Relaxed structures from a DFT study of Hf(OEt)4 adsorbed on amorphous Si3N4 with 4.3 NH2 and 4.3 NH per nm²

They can include metastable forms and reference structures, such as a clean host or a free molecule. Learned potentials proposed many of the starting structures, and made any amorphous part.

A slab (C8H76HfN92O4Si62), relaxed in r2SCAN+rVV10 with the first 78 atoms held:
243
Lattice="14.8504 0 0 -0.2059 15.6823 0 0 0 33" pbc="T T F"
H 13.02 4.703 5
H 5.492 12.544 5
H 11.577 2.737 5.169
H 2.224 5.796 5.18
H 4.048 10.578 5.169
H 9.546 13.637 5.18
H 4.895 0.087 5.398
H 6.408 2.757 5.417
H 12.217 7.928 5.398
H 13.73 10.598 5.417
H 0.223 4.558 5.589
H 7.545 12.399 5.589
H 4.157 3.87 5.727
H 11.479 11.711 5.727
H 0.017 7.137 5.786
H 7.34 14.978 5.786
Si 12.192 3.86 5.898
Si 4.664 11.701 5.898
H 9.923 7.277 6.009
H 2.395 15.118 6.009
H 13.265 0.943 6.179
H 5.737 8.784 6.179
N 12.342 7.451 6.282
N 4.814 15.292 6.282
H 1.965 1.413 6.474
N 8.97 2.868 6.483
N 0.587 4.529 6.536
Si 2.178 5.07 6.478
H 9.287 9.254 6.474
N 1.441 10.709 6.483
N 7.909 12.37 6.536
Si 9.501 12.911 6.478
N 3.631 4.099 6.553
H 8.647 6.42 6.608
H 5.314 6.986 6.606
N 10.953 11.94 6.553
H 1.118 14.262 6.608
H 12.636 14.827 6.606
Si 7.124 2.7 6.714
N 10.98 4.927 6.706
Si 14.446 10.541 6.714
N 3.452 12.768 6.706
N 5.484 6.014 6.828
N 12.807 13.855 6.828
Si 10.975 6.671 6.867
Si 13.918 7.426 6.882
Si 3.447 14.512 6.867
Si 6.389 15.267 6.882
N 8.33 5.551 7.019
N 0.802 13.392 7.019
N 13.073 3.293 7.276
N 5.545 11.134 7.276
N 2.119 1.667 7.433
Si 9.514 4.366 7.401
N 9.441 9.508 7.433
Si 1.986 12.207 7.401
N 6.909 1.189 7.522
Si 13.011 1.568 7.501
N 14.232 9.03 7.522
Si 5.483 9.409 7.501
Si 4.238 5.205 7.707
Si 11.56 13.046 7.707
Si 14.318 4.451 7.774
Si 6.811 5.541 7.783
N 2.79 6.118 7.84
Si 6.79 12.292 7.774
Si 14.133 13.382 7.783
N 10.112 13.959 7.84
Si 9.845 1.893 7.914
N 6.641 3.792 7.904
Si 2.317 9.735 7.914
N 13.963 11.633 7.904
N 11.346 1.037 7.985
N 3.818 8.878 7.985
N 14.023 6.166 8.137
N 6.495 14.007 8.137
N 10.729 7.092 8.543
N 3.201 14.934 8.543
Si 3.138 1.029 8.628
N 14.388 1.169 8.559
Si 0.961 2.195 8.617
Si 10.451 8.858 8.639
N 6.866 9 8.563
Si 8.272 10.034 8.598
N 9.859 3.39 8.786
Si 2.9 7.546 8.834
N 2.32 11.234 8.786
Si 10.224 15.388 8.834
N 9.026 0.708 8.889
N 1.502 8.554 8.894
N 4.618 1.694 9.001
Si 5.545 3.102 9.043
N 0.448 3.793 8.999
N 11.922 9.537 9.047
Si 12.871 10.931 9.04
N 7.756 11.628 8.999
Si 7.38 1.084 9.216
Si 14.703 8.926 9.216
N 4.694 4.555 9.342
N 6.497 6.384 9.33
N 11.999 12.37 9.341
N 13.732 14.231 9.314
N 2.146 1.864 9.809
Si 13.793 6.34 9.822
N 9.438 9.696 9.796
Si 6.262 14.185 9.824
Si 14.508 0.033 9.896
Si 7.067 7.869 9.928
N 6.785 2.478 10.097
Si 11.011 6.269 10.114
N 14.121 10.327 10.083
Si 3.479 14.102 10.107
N 6.347 0.111 10.25
N 13.681 7.95 10.236
N 12.503 5.322 10.27
N 4.972 13.171 10.295
Si 10.178 3.425 10.449
Si 2.616 11.256 10.447
Si 5.747 5.377 10.51
N 3.519 7.372 10.454
Si 13.036 13.209 10.507
N 10.838 15.215 10.453
Si 4.923 1.018 10.615
Si 0.704 4.344 10.624
N 0.391 5.979 10.596
Si 12.261 8.838 10.649
Si 8.018 12.19 10.613
N 7.703 13.819 10.597
N 0.89 15.146 10.617
N 11.704 2.662 10.826
N 9.938 5.102 10.751
N 8.467 7.378 10.78
N 4.146 10.491 10.798
N 2.41 12.933 10.762
N 3.541 15.514 11.147
N 2.311 4.331 11.24
N 11.103 7.649 11.172
N 6.152 8.605 11.24
Si 10.038 10.515 11.172
N 9.634 12.172 11.196
N 13.686 0.752 11.262
Si 11.934 0.95 11.271
Si 2.688 2.662 11.265
Si 4.402 8.783 11.253
Si 12.731 3.98 11.394
N 7.164 4.746 11.373
Si 8.512 5.799 11.446
Si 5.166 11.786 11.372
N 14.469 12.581 11.363
Si 0.968 13.618 11.43
N 9.085 2.652 11.515
Si 7.447 3.07 11.542
Si 3.115 5.921 11.544
H 0.507 6.476 11.471
Si 10.424 13.772 11.527
H 7.875 14.299 11.477
N 4.337 2.338 11.587
N 14.397 3.471 11.587
N 11.681 10.196 11.606
N 1.542 10.513 11.55
Si -0.113 10.89 11.561
N 6.836 11.327 11.583
Si 2.132 0.113 11.842
N 4.77 5.681 11.891
N 12.07 13.513 11.898
Si 14.689 1.884 12.225
H 9.494 2.046 12.218
Si 9.628 7.918 12.172
Si 7.149 9.731 12.153
H 1.938 9.806 12.159
N 1.615 1.701 12.317
N 8.929 9.624 12.307
H 4.797 2.594 12.454
H 11.756 10.127 12.617
H 5.104 5.203 12.716
H 12.365 12.96 12.692
N 9.417 14.291 12.809
N 11.335 0.91 12.907
N 2.185 6.467 12.867
N 3.829 8.811 12.897
N 1.454 14.478 12.88
N 6.751 2.492 13.031
N 12.285 4.538 12.966
N 8.944 6.506 12.963
N 14.174 10.179 13.025
N 4.654 12.067 13.017
H 11.326 4.836 13.09
H 3.683 12.349 13.105
H 6.891 1.51 13.239
H 2.175 7.424 13.178
H 9.535 15.201 13.228
H 4.052 9.693 13.348
H 11.62 0.072 13.405
H 11.728 1.693 13.421
H 1.565 5.847 13.359
H 9.09 13.565 13.436
H 11.99 7.08 13.522
H 4.104 8.038 13.49
H 13.367 10.533 13.514
H 5.222 12.736 13.524
H 2.016 14.096 13.626
H 12.582 3.954 13.736
O 10.456 8.44 13.707
H 0.047 9.959 13.695
N 14.05 1.809 13.835
H 7.036 3.03 13.84
H 9.401 6.072 13.751
N 6.888 9.551 13.894
H 6.61 8.606 14.143
H 13.906 0.859 14.158
C 11.615 7.801 14.252
H 6.21 10.197 14.285
H 12.382 8.572 14.381
H 14.657 2.267 14.504
Hf 9.274 10.169 14.468
H 6.992 13.4 14.496
O 11.102 10.928 14.622
O 8.403 11.928 14.604
H 12.7 12.207 14.756
C 7.607 12.875 15.245
H 10.65 13.551 15.207
C 11.894 11.798 15.386
H 10.584 6.346 15.492
C 11.337 7.133 15.582
H 8.251 13.644 15.701
H 5.976 11.598 15.891
H 12.255 6.672 15.954
C 11.112 12.95 15.992
O 8.895 9.346 16.178
H 12.387 11.225 16.185
H 8.249 7.402 16.308
H 10.984 7.858 16.316
C 6.721 12.27 16.32
H 10.323 12.576 16.648
H 11.778 13.588 16.579
C 8.134 8.365 16.826
H 7.068 8.634 16.774
H 6.19 13.053 16.866
H 7.328 11.7 17.027
H 9.601 7.93 18.346
C 8.553 8.227 18.277
H 7.946 7.474 18.784
H 8.434 9.178 18.798

A slab (C8H76HfN92O4Si62), relaxed in r2SCAN+rVV10 with the first 78 atoms held:
243
Lattice="14.8504 0 0 -0.2059 15.6823 0 0 0 33" pbc="T T F"
H 13.02 4.703 5
H 5.492 12.544 5
H 11.577 2.737 5.169
H 2.224 5.796 5.18
H 4.048 10.578 5.169
H 9.546 13.637 5.18
H 4.895 0.087 5.398
H 6.408 2.757 5.417
H 12.217 7.928 5.398
H 13.73 10.598 5.417
H 0.223 4.558 5.589
H 7.545 12.399 5.589
H 4.157 3.87 5.727
H 11.479 11.711 5.727
H 0.017 7.137 5.786
H 7.34 14.978 5.786
Si 12.192 3.86 5.898
Si 4.664 11.701 5.898
H 9.923 7.277 6.009
H 2.395 15.118 6.009
H 13.265 0.943 6.179
H 5.737 8.784 6.179
N 12.342 7.451 6.282
N 4.814 15.292 6.282
H 1.965 1.413 6.474
N 8.97 2.868 6.483
N 0.587 4.529 6.536
Si 2.178 5.07 6.478
H 9.287 9.254 6.474
N 1.441 10.709 6.483
N 7.909 12.37 6.536
Si 9.501 12.911 6.478
N 3.631 4.099 6.553
H 8.647 6.42 6.608
H 5.314 6.986 6.606
N 10.953 11.94 6.553
H 1.118 14.262 6.608
H 12.636 14.827 6.606
Si 7.124 2.7 6.714
N 10.98 4.927 6.706
Si 14.446 10.541 6.714
N 3.452 12.768 6.706
N 5.484 6.014 6.828
N 12.807 13.855 6.828
Si 10.975 6.671 6.867
Si 13.918 7.426 6.882
Si 3.447 14.512 6.867
Si 6.389 15.267 6.882
N 8.33 5.551 7.019
N 0.802 13.392 7.019
N 13.073 3.293 7.276
N 5.545 11.134 7.276
N 2.119 1.667 7.433
Si 9.514 4.366 7.401
N 9.441 9.508 7.433
Si 1.986 12.207 7.401
N 6.909 1.189 7.522
Si 13.011 1.568 7.501
N 14.232 9.03 7.522
Si 5.483 9.409 7.501
Si 4.238 5.205 7.707
Si 11.56 13.046 7.707
Si 14.318 4.451 7.774
Si 6.811 5.541 7.783
N 2.79 6.118 7.84
Si 6.79 12.292 7.774
Si 14.133 13.382 7.783
N 10.112 13.959 7.84
Si 9.845 1.893 7.914
N 6.641 3.792 7.904
Si 2.317 9.735 7.914
N 13.963 11.633 7.904
N 11.346 1.037 7.985
N 3.818 8.878 7.985
N 14.023 6.166 8.137
N 6.495 14.007 8.137
N 10.729 7.092 8.543
N 3.201 14.934 8.543
Si 3.137 1.028 8.628
N 14.389 1.171 8.557
Si 0.962 2.196 8.616
Si 10.453 8.859 8.637
N 6.867 9.001 8.562
Si 8.274 10.035 8.599
N 9.856 3.391 8.786
Si 2.9 7.547 8.834
N 2.327 11.235 8.784
Si 10.224 15.388 8.833
N 9.026 0.708 8.889
N 1.501 8.549 8.885
N 4.619 1.693 8.998
Si 5.545 3.101 9.041
N 0.449 3.793 8.999
N 11.925 9.533 9.048
Si 12.876 10.931 9.047
N 7.758 11.629 8.999
Si 7.38 1.082 9.215
Si 14.707 8.931 9.221
N 4.691 4.553 9.341
N 6.49 6.385 9.329
N 12.001 12.37 9.341
N 13.731 14.235 9.31
N 2.148 1.869 9.808
Si 13.792 6.343 9.824
N 9.441 9.699 9.797
Si 6.265 14.184 9.824
Si 14.512 0.034 9.893
Si 7.068 7.868 9.922
N 6.784 2.475 10.095
Si 11.007 6.264 10.116
N 14.137 10.337 10.082
Si 3.481 14.101 10.11
N 6.349 0.11 10.25
N 13.683 7.954 10.249
N 12.502 5.321 10.271
N 4.975 13.171 10.295
Si 10.174 3.421 10.447
Si 2.623 11.25 10.442
Si 5.737 5.378 10.507
N 3.522 7.376 10.455
Si 13.037 13.214 10.506
N 10.836 15.214 10.452
Si 4.925 1.019 10.613
Si 0.703 4.347 10.623
N 0.39 5.979 10.594
Si 12.249 8.828 10.649
Si 8.025 12.19 10.611
N 7.706 13.819 10.596
N 0.897 15.149 10.61
N 11.702 2.656 10.815
N 9.934 5.098 10.756
N 8.474 7.375 10.762
N 4.154 10.497 10.81
N 2.416 12.929 10.772
N 3.544 15.515 11.147
N 2.31 4.337 11.244
N 11.103 7.636 11.187
N 6.159 8.604 11.239
Si 10.044 10.513 11.176
N 9.638 12.171 11.2
N 13.689 0.753 11.259
Si 11.936 0.948 11.266
Si 2.689 2.668 11.262
Si 4.406 8.787 11.258
Si 12.729 3.972 11.387
N 7.154 4.741 11.363
Si 8.498 5.797 11.431
Si 5.176 11.791 11.377
N 14.47 12.595 11.36
Si 0.971 13.624 11.43
N 9.082 2.654 11.519
Si 7.443 3.067 11.539
Si 3.111 5.93 11.541
H 0.531 6.474 11.468
N 1.541 10.456 11.496
Si 10.427 13.771 11.528
H 7.879 14.3 11.476
N 4.338 2.342 11.583
N 14.397 3.472 11.587
N 11.683 10.188 11.601
Si -0.093 10.911 11.561
N 6.847 11.325 11.584
Si 2.135 0.118 11.839
N 4.766 5.685 11.895
N 12.073 13.517 11.896
Si 7.156 9.728 12.148
Si 14.692 1.884 12.223
H 9.487 2.034 12.211
Si 9.619 7.905 12.177
N 1.618 1.706 12.314
N 8.939 9.617 12.309
H 1.972 9.974 12.276
H 4.795 2.59 12.455
H 11.787 10.166 12.612
H 5.096 5.183 12.707
H 12.38 12.988 12.7
N 2.148 6.509 12.829
N 9.417 14.294 12.809
N 11.34 0.91 12.904
N 3.867 8.809 12.915
N 1.451 14.488 12.877
N 6.748 2.489 13.03
N 12.262 4.492 12.969
N 8.89 6.506 12.954
N 4.686 12.088 13.026
H 11.273 4.668 13.093
N 14.263 10.39 13.11
H 3.731 12.412 13.128
H 6.883 1.505 13.232
H 2.251 7.446 13.186
H 9.543 15.204 13.227
H 11.629 0.074 13.402
H 11.732 1.695 13.415
H 1.657 5.87 13.431
H 14.561 9.49 13.449
H 4.087 9.696 13.358
H 9.09 13.575 13.443
H 4.183 8.046 13.5
H 13.396 10.66 13.547
H 5.291 12.729 13.526
H 13.108 7.897 13.572
H 1.993 14.108 13.639
H 12.61 3.907 13.719
O 10.43 8.4 13.74
N 14.059 1.801 13.836
H 7.045 3.019 13.839
H 9.298 6.052 13.758
N 6.893 9.562 13.893
H 13.912 0.848 14.149
H 11.19 6.515 14.093
H 6.608 8.621 14.148
H 6.221 10.216 14.279
H 14.676 2.246 14.505
C 11.233 7.514 14.527
Hf 9.262 10.142 14.469
O 11.078 10.976 14.529
C 12.68 7.939 14.576
H 7.146 13.498 14.643
O 8.432 11.91 14.707
H 10.94 13.02 14.764
H 12.569 12.339 14.886
H 12.776 8.947 14.98
C 11.514 12.165 15.148
H 13.239 7.246 15.209
C 7.694 12.886 15.378
H 10.806 7.483 15.534
H 8.146 7.362 15.899
H 5.952 11.701 15.887
H 8.382 13.572 15.896
O 8.972 9.232 16.159
C 6.724 12.293 16.384
C 8.376 8.084 16.699
C 11.38 12.091 16.657
H 6.382 8.908 16.803
H 10.332 11.957 16.94
H 11.946 11.244 17.05
H 6.227 13.084 16.951
H 7.257 11.644 17.081
H 11.751 13.006 17.126
H 9.09 7.594 17.374
C 7.111 8.431 17.462
H 6.658 7.534 17.891
H 7.337 9.126 18.273

A slab (C8H76HfN92O4Si62), relaxed in r2SCAN+rVV10 with the first 78 atoms held:
243
Lattice="14.8504 0 0 -0.2059 15.6823 0 0 0 33" pbc="T T F"
H 13.02 4.703 5
H 5.492 12.544 5
H 11.577 2.737 5.169
H 2.224 5.796 5.18
H 4.048 10.578 5.169
H 9.546 13.637 5.18
H 4.895 0.087 5.398
H 6.408 2.757 5.417
H 12.217 7.928 5.398
H 13.73 10.598 5.417
H 0.223 4.558 5.589
H 7.545 12.399 5.589
H 4.157 3.87 5.727
H 11.479 11.711 5.727
H 0.017 7.137 5.786
H 7.34 14.978 5.786
Si 12.192 3.86 5.898
Si 4.664 11.701 5.898
H 9.923 7.277 6.009
H 2.395 15.118 6.009
H 13.265 0.943 6.179
H 5.737 8.784 6.179
N 12.342 7.451 6.282
N 4.814 15.292 6.282
H 1.965 1.413 6.474
N 8.97 2.868 6.483
N 0.587 4.529 6.536
Si 2.178 5.07 6.478
H 9.287 9.254 6.474
N 1.441 10.709 6.483
N 7.909 12.37 6.536
Si 9.501 12.911 6.478
N 3.631 4.099 6.553
H 8.647 6.42 6.608
H 5.314 6.986 6.606
N 10.953 11.94 6.553
H 1.118 14.262 6.608
H 12.636 14.827 6.606
Si 7.124 2.7 6.714
N 10.98 4.927 6.706
Si 14.446 10.541 6.714
N 3.452 12.768 6.706
N 5.484 6.014 6.828
N 12.807 13.855 6.828
Si 10.975 6.671 6.867
Si 13.918 7.426 6.882
Si 3.447 14.512 6.867
Si 6.389 15.267 6.882
N 8.33 5.551 7.019
N 0.802 13.392 7.019
N 13.073 3.293 7.276
N 5.545 11.134 7.276
N 2.119 1.667 7.433
Si 9.514 4.366 7.401
N 9.441 9.508 7.433
Si 1.986 12.207 7.401
N 6.909 1.189 7.522
Si 13.011 1.568 7.501
N 14.232 9.03 7.522
Si 5.483 9.409 7.501
Si 4.238 5.205 7.707
Si 11.56 13.046 7.707
Si 14.318 4.451 7.774
Si 6.811 5.541 7.783
N 2.79 6.118 7.84
Si 6.79 12.292 7.774
Si 14.133 13.382 7.783
N 10.112 13.959 7.84
Si 9.845 1.893 7.914
N 6.641 3.792 7.904
Si 2.317 9.735 7.914
N 13.963 11.633 7.904
N 11.346 1.037 7.985
N 3.818 8.878 7.985
N 14.023 6.166 8.137
N 6.495 14.007 8.137
N 10.729 7.092 8.543
N 3.201 14.934 8.543
Si 3.139 1.03 8.629
N 14.387 1.173 8.562
Si 0.963 2.197 8.617
Si 10.447 8.853 8.637
N 6.861 9 8.567
Si 8.271 10.03 8.597
N 9.858 3.392 8.787
Si 2.896 7.546 8.837
N 2.31 11.234 8.788
Si 10.223 15.386 8.84
N 9.026 0.707 8.89
N 1.498 8.562 8.903
N 4.62 1.693 9
Si 5.545 3.103 9.043
N 0.451 3.795 8.998
N 11.929 9.522 8.988
Si 12.844 10.929 9.011
N 7.757 11.627 8.998
Si 7.381 1.085 9.216
Si 14.691 8.918 9.217
N 4.694 4.556 9.342
N 6.497 6.384 9.33
N 11.998 12.375 9.337
N 13.739 14.235 9.305
N 2.148 1.867 9.809
Si 13.791 6.333 9.821
N 9.429 9.685 9.797
Si 6.272 14.185 9.825
Si 14.51 0.036 9.895
Si 7.07 7.868 9.933
N 6.781 2.477 10.101
Si 11.011 6.296 10.123
N 14.03 10.298 10.127
Si 3.493 14.106 10.105
N 13.68 7.939 10.228
N 6.353 0.11 10.251
N 12.497 5.33 10.278
N 4.982 13.171 10.291
Si 10.183 3.436 10.449
Si 2.619 11.261 10.448
Si 5.748 5.378 10.51
N 3.513 7.37 10.455
Si 13.061 13.2 10.49
N 10.834 15.204 10.462
Si 4.93 1.023 10.616
Si 0.706 4.342 10.624
N 0.391 5.976 10.598
Si 12.292 8.888 10.632
Si 8.017 12.183 10.613
N 7.713 13.816 10.599
N 0.896 15.151 10.611
N 11.707 2.664 10.828
N 9.944 5.115 10.754
N 8.468 7.379 10.788
N 4.144 10.489 10.794
N 2.427 12.938 10.759
N 3.547 15.517 11.145
N 2.312 4.33 11.241
N 11.107 7.699 11.168
N 6.145 8.599 11.244
Si 10.003 10.484 11.193
N 9.628 12.152 11.204
N 13.681 0.739 11.268
Si 11.928 0.951 11.272
Si 2.689 2.663 11.266
Si 4.397 8.78 11.254
N 14.5 12.58 11.326
Si 12.733 3.984 11.396
N 7.165 4.748 11.372
Si 8.513 5.802 11.447
Si 5.166 11.784 11.369
Si 0.988 13.624 11.418
N 9.088 2.659 11.511
Si 7.45 3.072 11.542
Si 3.113 5.92 11.548
H 0.495 6.472 11.475
Si 10.427 13.743 11.532
H 7.879 14.294 11.48
N 4.337 2.339 11.59
N 14.398 3.463 11.578
N 11.625 10.166 11.63
N 1.539 10.534 11.561
Si -0.114 10.888 11.566
N 6.833 11.319 11.578
Si 2.138 0.117 11.839
N 4.769 5.681 11.89
H 12.074 11.031 11.902
N 12.073 13.402 11.868
H 1.895 9.754 12.102
Si 14.689 1.881 12.224
H 9.503 2.07 12.225
Si 9.635 7.918 12.199
Si 7.132 9.725 12.162
N 1.615 1.701 12.316
N 8.906 9.608 12.319
H 4.802 2.603 12.452
H 5.107 5.215 12.72
H 12.46 13.197 12.776
N 9.463 14.267 12.835
N 11.325 0.922 12.906
N 2.19 6.458 12.879
N 3.814 8.81 12.891
N 1.459 14.478 12.874
N 6.756 2.494 13.031
N 12.305 4.555 12.963
N 8.945 6.498 12.968
N 14.138 10.174 13.003
N 4.651 12.074 13.009
H 11.383 4.95 13.08
H 3.68 12.353 13.095
H 6.893 1.513 13.244
H 2.148 7.42 13.173
H 9.508 15.204 13.201
H 1.547 5.842 13.345
H 4.014 9.696 13.344
H 13.164 10.128 13.267
H 11.557 0.077 13.417
H 11.742 1.692 13.423
H 4.076 8.04 13.493
H 5.217 12.745 13.515
H 9.08 13.571 13.467
H 12.188 7.375 13.585
H 2.026 14.096 13.616
H 12.556 3.966 13.745
N 14.044 1.815 13.832
H 7.033 3.034 13.841
H 9.38 6.045 13.757
O 10.438 8.434 13.75
H -0.115 10.215 13.814
N 6.863 9.587 13.903
H 13.916 0.869 14.171
H 6.606 8.644 14.181
H 6.847 14.13 14.18
H 6.164 10.225 14.27
C 11.458 7.639 14.356
H 14.637 2.298 14.497
Hf 9.271 10.21 14.456
O 10.99 11.155 14.543
H 11.016 6.699 14.716
O 8.349 11.968 14.69
H 12.57 12.391 14.917
H 10.982 13.183 14.859
H 12.604 9.265 15.206
C 11.51 12.278 15.198
C 7.088 13.957 15.233
H 6.383 11.933 15.326
C 12.127 8.338 15.52
C 7.326 12.479 15.496
H 7.984 14.537 15.469
H 6.265 14.332 15.846
H 8.211 7.472 15.91
H 12.888 7.674 15.937
O 8.961 9.373 16.178
H 11.408 8.581 16.303
H 7.575 12.33 16.557
C 8.428 8.193 16.714
C 11.395 12.156 16.707
H 6.409 8.935 16.867
H 10.346 12.073 16.999
H 11.916 11.265 17.06
H 11.825 13.031 17.202
H 9.179 7.725 17.365
C 7.168 8.483 17.508
H 6.758 7.566 17.938
H 7.385 9.181 18.317

A slab (C8H76HfN92O4Si62), relaxed in r2SCAN+rVV10 with the first 78 atoms held:
243
Lattice="14.8504 0 0 -0.2059 15.6823 0 0 0 33" pbc="T T F"
H 13.02 4.703 5
H 5.492 12.544 5
H 11.577 2.737 5.169
H 2.224 5.796 5.18
H 4.048 10.578 5.169
H 9.546 13.637 5.18
H 4.895 0.087 5.398
H 6.408 2.757 5.417
H 12.217 7.928 5.398
H 13.73 10.598 5.417
H 0.223 4.558 5.589
H 7.545 12.399 5.589
H 4.157 3.87 5.727
H 11.479 11.711 5.727
H 0.017 7.137 5.786
H 7.34 14.978 5.786
Si 12.192 3.86 5.898
Si 4.664 11.701 5.898
H 9.923 7.277 6.009
H 2.395 15.118 6.009
H 13.265 0.943 6.179
H 5.737 8.784 6.179
N 12.342 7.451 6.282
N 4.814 15.292 6.282
H 1.965 1.413 6.474
N 8.97 2.868 6.483
N 0.587 4.529 6.536
Si 2.178 5.07 6.478
H 9.287 9.254 6.474
N 1.441 10.709 6.483
N 7.909 12.37 6.536
Si 9.501 12.911 6.478
N 3.631 4.099 6.553
H 8.647 6.42 6.608
H 5.314 6.986 6.606
N 10.953 11.94 6.553
H 1.118 14.262 6.608
H 12.636 14.827 6.606
Si 7.124 2.7 6.714
N 10.98 4.927 6.706
Si 14.446 10.541 6.714
N 3.452 12.768 6.706
N 5.484 6.014 6.828
N 12.807 13.855 6.828
Si 10.975 6.671 6.867
Si 13.918 7.426 6.882
Si 3.447 14.512 6.867
Si 6.389 15.267 6.882
N 8.33 5.551 7.019
N 0.802 13.392 7.019
N 13.073 3.293 7.276
N 5.545 11.134 7.276
N 2.119 1.667 7.433
Si 9.514 4.366 7.401
N 9.441 9.508 7.433
Si 1.986 12.207 7.401
N 6.909 1.189 7.522
Si 13.011 1.568 7.501
N 14.232 9.03 7.522
Si 5.483 9.409 7.501
Si 4.238 5.205 7.707
Si 11.56 13.046 7.707
Si 14.318 4.451 7.774
Si 6.811 5.541 7.783
N 2.79 6.118 7.84
Si 6.79 12.292 7.774
Si 14.133 13.382 7.783
N 10.112 13.959 7.84
Si 9.845 1.893 7.914
N 6.641 3.792 7.904
Si 2.317 9.735 7.914
N 13.963 11.633 7.904
N 11.346 1.037 7.985
N 3.818 8.878 7.985
N 14.023 6.166 8.137
N 6.495 14.007 8.137
N 10.729 7.092 8.543
N 3.201 14.934 8.543
N 6.863 9.013 8.549
Si 3.141 1.028 8.631
N 14.387 1.168 8.561
Si 0.965 2.193 8.618
Si 10.47 8.869 8.618
Si 8.287 10.036 8.615
N 9.865 3.39 8.79
Si 2.902 7.548 8.841
N 2.322 11.234 8.785
Si 10.223 15.389 8.839
N 9.025 0.708 8.888
N 1.498 8.553 8.886
N 4.628 1.678 8.997
Si 5.539 3.093 9.04
N 0.451 3.792 8.992
N 11.953 9.523 8.992
Si 12.866 10.94 9.037
N 7.756 11.626 9.012
Si 7.378 1.087 9.223
Si 14.708 8.928 9.214
N 4.672 4.531 9.34
N 6.411 6.387 9.303
N 11.996 12.374 9.344
N 13.739 14.226 9.318
N 2.15 1.866 9.81
Si 13.819 6.345 9.825
N 9.488 9.714 9.796
Si 6.268 14.18 9.826
Si 14.512 0.033 9.899
Si 6.972 7.872 9.871
N 6.771 2.479 10.116
Si 11.041 6.257 10.09
N 14.103 10.322 10.1
Si 3.494 14.101 10.106
N 6.357 0.105 10.253
N 12.525 5.335 10.283
N 13.69 7.953 10.254
N 4.984 13.159 10.295
Si 2.641 11.258 10.442
Si 10.181 3.418 10.457
Si 5.72 5.356 10.505
N 3.499 7.403 10.465
Si 13.039 13.212 10.513
N 10.837 15.214 10.461
Si 4.936 1.021 10.626
Si 0.714 4.343 10.615
N 0.409 5.978 10.594
N 8.425 7.332 10.587
Si 12.268 8.864 10.607
Si 8.015 12.174 10.639
N 7.702 13.804 10.61
N 0.897 15.149 10.617
N 9.956 5.108 10.735
N 4.162 10.494 10.804
N 2.423 12.932 10.763
N 11.709 2.669 10.855
N 11.095 7.667 11.138
N 3.548 15.513 11.142
N 2.316 4.332 11.231
N 6.16 8.585 11.247
Si 10.03 10.52 11.241
N 9.626 12.176 11.245
N 13.688 0.747 11.268
Si 11.939 0.951 11.287
Si 2.695 2.665 11.27
N 7.188 4.774 11.32
Si 4.407 8.79 11.273
Si 12.737 3.986 11.404
Si 8.521 5.795 11.364
Si 5.189 11.779 11.395
N 14.482 12.594 11.38
Si 0.988 13.627 11.431
N 9.074 2.63 11.496
Si 3.126 5.916 11.537
H 0.582 6.46 11.474
N 1.549 10.501 11.522
Si -0.092 10.912 11.547
Si 10.422 13.775 11.541
H 7.869 14.306 11.477
N 4.328 2.313 11.608
Si 7.448 3.097 11.554
N 14.403 3.467 11.567
N 11.669 10.182 11.577
N 6.859 11.29 11.623
Si 2.143 0.12 11.841
Si 9.485 7.977 11.786
N 4.756 5.561 11.877
N 12.07 13.501 11.901
Si 14.694 1.89 12.223
Si 7.196 9.681 12.209
H 1.933 9.855 12.2
N 1.613 1.702 12.315
H 9.502 2.159 12.285
N 8.957 9.548 12.277
H 4.847 2.736 12.37
H 12.113 10.424 12.458
H 5.22 5.914 12.729
H 12.399 13.014 12.723
N 2.147 6.526 12.806
N 9.433 14.342 12.821
N 11.345 0.918 12.923
N 12.17 4.555 12.936
N 9.001 6.647 12.864
N 3.905 8.794 12.937
N 1.468 14.483 12.88
N 14.067 10.332 13.035
N 4.665 12.1 13.02
N 6.756 2.665 13.07
H 12.166 5.56 13.056
H 3.742 12.51 13.096
H 2.397 7.438 13.171
H 14.2 9.349 13.243
H 9.551 15.276 13.184
H 11.642 0.095 13.437
H 11.714 1.718 13.428
H 9.738 6.193 13.399
H 4 9.717 13.353
H 6.952 1.765 13.485
H 1.882 5.875 13.531
H 4.354 8.09 13.526
H 9.058 13.68 13.481
H 5.308 12.648 13.577
H 2.029 14.11 13.632
N 14.033 1.858 13.824
H 6.79 3.393 13.774
H 12.563 4.111 13.755
H 14.346 10.867 13.848
N 6.879 9.304 13.898
H 11.037 8.522 14.023
H 13.906 0.923 14.192
H 5.911 9.332 14.197
H 9.518 4.099 14.341
O 5.806 6.618 14.255
H 14.614 2.366 14.482
H 4.553 4.997 14.491
H 7.42 9.918 14.502
H 9.956 10.72 14.461
Hf 7.696 7.189 14.93
C 10.632 8.755 15.027
C 5.064 5.755 15.107
H 11.619 10.682 15.083
O 9.381 8.193 15.199
C 10.614 10.266 15.206
H 3.321 7.026 15.29
C 9.262 4.397 15.372
O 8.258 5.365 15.359
H 10.925 5.762 15.565
H 11.34 8.314 15.75
H 5.737 5.206 15.782
H 8.887 3.494 15.875
C 4.042 6.516 15.933
H 11.279 4.106 16.097
C 10.515 4.888 16.076
H 10.251 10.526 16.202
H 3.489 5.832 16.583
H 4.546 7.258 16.552
O 6.95 7.745 16.642
H 10.283 5.179 17.103
H 9.181 8.674 17.848
H 7.943 9.933 17.854
C 7.166 7.926 18.009
C 8.23 8.973 18.289
H 7.462 6.969 18.465
H 6.22 8.222 18.485
H 8.364 9.109 19.365
